Relaxed crystal structures

Sc2VPd9 (P4/mmm), relaxed in r2SCAN:
{"group": "P4/mmm", "cell": {"a": 3.933, "c": 11.858}, "sites": [["Sc", "2g", 0, 0, 0.3336], ["V", "1a", 0, 0, 0], ["Pd", "1c", 0.5, 0.5, 0], ["Pd", "2e", 0, 0.5, 0.5], ["Pd", "2h", 0.5, 0.5, 0.3292], ["Pd", "4i", 0, 0.5, 0.1585]]}
